Relaxed crystal structures

Na5V3O8 (P1), relaxed in r2SCAN:
{"group": "P1", "cell": {"a": 5.394, "b": 5.435, "c": 6.843, "alpha": 104.84, "beta": 104.72, "gamma": 109.15}, "sites": [["Na", "1a", 0, 0, 0], ["Na", "1a", 0.1134, 0.6396, 0.2574], ["Na", "1a", 0.2392, 0.2541, 0.4869], ["Na", "1a", 0.3587, 0.8827, 0.7369], ["Na", "1a", 0.7484, 0.7627, 0.5164], ["V", "1a", 0.4883, 0.5124, 0.0158], ["V", "1a", 0.6277, 0.1228, 0.2383], ["V", "1a", 0.8544, 0.3642, 0.7267], ["O", "1a", 0.1128, 0.2101, 0.7782], ["O", "1a", 0.2895, 0.7417, 0.0062], ["O", "1a", 0.4146, 0.3725, 0.2194], ["O", "1a", 0.54, 0.055, 0.4984], ["O", "1a", 0.6515, 0.5732, 0.7867], ["O", "1a", 0.7191, 0.2617, 0.0095], ["O", "1a", 0.809, 0.8746, 0.2278], ["O", "1a", 0.9514, 0.4664, 0.5061]]}

Na3V2O5 (P-1), relaxed in r2SCAN:
{"group": "P-1", "cell": {"a": 5.435, "b": 6.094, "c": 7.055, "alpha": 79.16, "beta": 73.63, "gamma": 74.54}, "sites": [["V", "2i", 0.9896, 0.2659, 0.9648], ["V", "2i", 0.2036, 0.0271, 0.5891], ["Na", "2i", 0.4194, 0.8588, 0.186], ["Na", "2i", 0.4033, 0.3509, 0.2038], ["Na", "2i", 0.7846, 0.4569, 0.4157], ["O", "2i", 0.7633, 0.048, 0.113], ["O", "2i", 0.0835, 0.1299, 0.3453], ["O", "2i", 0.5083, 0.2064, 0.4974], ["O", "2i", 0.9365, 0.3094, 0.7207], ["O", "2i", 0.2434, 0.4479, 0.929]]}

V2O5 (I213), no spin, relaxed in r2SCAN:
{"group": "I2_13", "cell": {"a": 8.188}, "sites": [["V", "8a", 0.0425, 0.0425, 0.0425], ["O", "8a", 0.9318, 0.9318, 0.9318], ["O", "12b", 0.0021, 0, 0.25]]}

V2O5 (C2), no spin, relaxed in r2SCAN:
{"group": "C2", "cell": {"a": 9.971, "b": 5.65, "c": 9.925, "beta": 107.9}, "sites": [["V", "4c", 0.0395, 0, 0.186], ["V", "4c", 0.1254, 0.6447, 0.6427], ["O", "2a", 0, 0.0033, 0], ["O", "2b", 0, 0.5004, 0.5], ["O", "4c", 0.0175, 0.2345, 0.7641], ["O", "4c", 0.0433, 0.7538, 0.7652], ["O", "4c", 0.1779, 0.8676, 0.5778], ["O", "4c", 0.223, 0.9775, 0.2656]]}

V2O5 (Cc), no spin, relaxed in r2SCAN:
{"group": "Cc", "cell": {"a": 5.604, "b": 10.096, "c": 9.453, "beta": 93.05}, "sites": [["V", "4a", 0, 0.1088, 0], ["V", "4a", 0.1529, 0.1759, 0.6711], ["O", "4a", 0.1583, 0.0144, 0.6008], ["O", "4a", 0.1645, 0.168, 0.8581], ["O", "4a", 0.271, 0.4603, 0.4305], ["O", "4a", 0.3997, 0.2645, 0.6121], ["O", "4a", 0.4148, 0.2519, 0.1174]]}

V2O5 (Cc), relaxed in r2SCAN:
{"group": "Cc", "cell": {"a": 5.603, "b": 10.093, "c": 9.448, "beta": 93.08}, "sites": [["V", "4a", 0, 0.1083, 0], ["V", "4a", 0.1528, 0.1766, 0.6714], ["O", "4a", 0.1583, 0.0153, 0.6004], ["O", "4a", 0.1647, 0.168, 0.8584], ["O", "4a", 0.271, 0.4606, 0.43], ["O", "4a", 0.3995, 0.2654, 0.6126], ["O", "4a", 0.4145, 0.2511, 0.118]]}
